Relaxed structures: P63/mmc Zr(0001) on Im-3m Mo(110)

5 cells of Zr(0001) on 6 of Mo(110), with [1-100] along [1-1-1]; the film is strained by −2.7% and −4.7% in the plane and +2.6% along its normal. The learned potential PET-MAD placed the film on the substrate, for up to three pairs of terminations. DFT then relaxed up to 6 Å on each side of the interface, with the rest of the substrate held and the rest of the film rigid, and the same atoms of each slab alone.

The strained slab of P63/mmc Zr(0001) alone (Zr25), relaxed in r2SCAN+rVV10:
25
Lattice="5.4539 0 0 -2.727 7.713 0 0 0 24" pbc="T T F"
Zr 3.5 0.201 6.955
Zr 3.48 3.272 7.044
Zr 0.708 4.85 7.03
Zr 0.708 1.739 7.088
Zr -2.005 6.354 7.106
Zr 1.786 0.213 9.504
Zr 1.748 3.327 9.509
Zr 1.711 6.41 9.545
Zr 4.439 1.736 9.575
Zr -0.992 4.812 9.578
Zr 3.272 0.17 12.245
Zr 0.545 1.713 12.245
Zr 3.272 3.256 12.245
Zr 0.545 4.798 12.245
Zr -2.181 6.341 12.245
Zr 1.499 0.167 14.912
Zr 4.226 1.709 14.912
Zr 1.499 3.252 14.912
Zr -1.228 4.794 14.912
Zr 1.499 6.337 14.912
Zr 3.187 0.154 17.387
Zr 0.46 1.697 17.387
Zr 3.187 3.24 17.387
Zr 0.46 4.782 17.387
Zr 3.187 6.325 17.387
